Relaxed structures from a DFT study of the aqueous cleavage of the B-O bond of [B(OH)3-OSiH3]⁻ (a cluster model of borosilicate glass) by HF with H3O⁺; 3 further explicit waters, its parts already together

They can include metastable forms and fragments. Learned potentials proposed many of the starting structures.

The reactants' complex (1 B, 1 F, 16 H, 8 O and 1 Si atoms, singlet), relaxed in B3LYP-D4 in a continuum of water:
27
pbc="F F F"
O 1.011 0.9 2.081
B 0.124 0.051 1.358
O 0.886 -0.389 0.121
O -1.107 0.855 0.905
O -0.396 -1.109 2.011
Si 0.349 -2.202 2.983
F -0.346 -1.72 -1.482
O -2.55 -0.579 -0.682
O -0.371 2.964 -0.403
O 0.375 -0.09 -3.437
O 1.576 1.48 -1.61
H 0.596 1.26 2.877
H 1.251 0.36 -0.439
H -0.867 1.706 0.398
H 0.726 -1.597 4.287
H 1.576 -2.744 2.345
H -0.61 -3.306 3.221
H 0.35 -1.015 -0.548
H -1.794 -1.114 -1.05
H -3.122 -1.214 -0.224
H -1.745 0.31 0.32
H -1.026 3.272 -1.048
H 0.361 2.568 -0.936
H 0.935 -0.563 -4.071
H 0.089 -0.773 -2.777
H 1.235 0.97 -2.396
H 2.495 1.718 -1.804

The products' complex (1 B, 1 F, 16 H, 8 O and 1 Si atoms, singlet), relaxed in B3LYP-D4 in a continuum of water:
27
pbc="F F F"
O -1.611 -0.129 0.936
B -0.663 -0.164 2.038
O -0.48 -1.494 2.527
O 0.677 0.381 1.514
O 1.668 -1.164 -0.344
Si 2.567 -2.537 -0.102
F -1.028 0.758 3.066
O 0.585 2.75 0.514
O -1.774 2.16 -0.632
O -0.683 -1.169 -1.455
O -1.024 1.058 -3.122
H -2.463 -0.513 1.192
H 0.09 -1.516 3.309
H 0.657 1.338 1.15
H 3.587 -2.197 0.915
H 1.714 -3.651 0.385
H 3.23 -2.957 -1.362
H -0.228 1.439 -3.527
H -0.782 -0.431 -2.097
H 0.81 -1.212 -0.881
H 0.48 3.445 1.182
H -1.559 1.834 -1.532
H -1.812 1.346 -0.077
H -1.102 -0.836 -0.626
H 1.111 -0.212 0.823
H -0.296 2.681 0.053
H -1.668 0.993 -3.845

An intermediate (1 B, 1 F, 16 H, 8 O and 1 Si atoms, singlet), relaxed in B3LYP-D4 in a continuum of water:
27
pbc="F F F"
O -0.338 -1.065 1.706
B 0.824 -0.375 1.913
O 0.869 0.684 2.78
O 1.966 -0.733 1.229
O 0.089 2.014 -0.557
Si 0.935 3.223 0.196
F -2.924 -0.451 -1.564
O -0.677 -1.76 -2.306
O -2.042 0.665 0.351
O -0.149 -3.115 0.017
O 1.373 -0.077 -1.508
H -0.254 -1.843 1.084
H 0.02 0.864 3.211
H 2.734 -0.19 1.463
H 2.249 2.724 0.67
H 1.163 4.357 -0.737
H 0.121 3.698 1.338
H -2.545 0.042 -0.714
H -0.724 -2.175 -3.181
H 0.677 -0.688 -1.845
H -1.542 -1.313 -2.164
H -1.303 1.249 0.026
H -1.577 -0.001 0.909
H -0.828 -3.788 0.177
H -0.368 -2.729 -0.866
H 1.66 -0.461 -0.655
H 0.593 1.246 -0.972
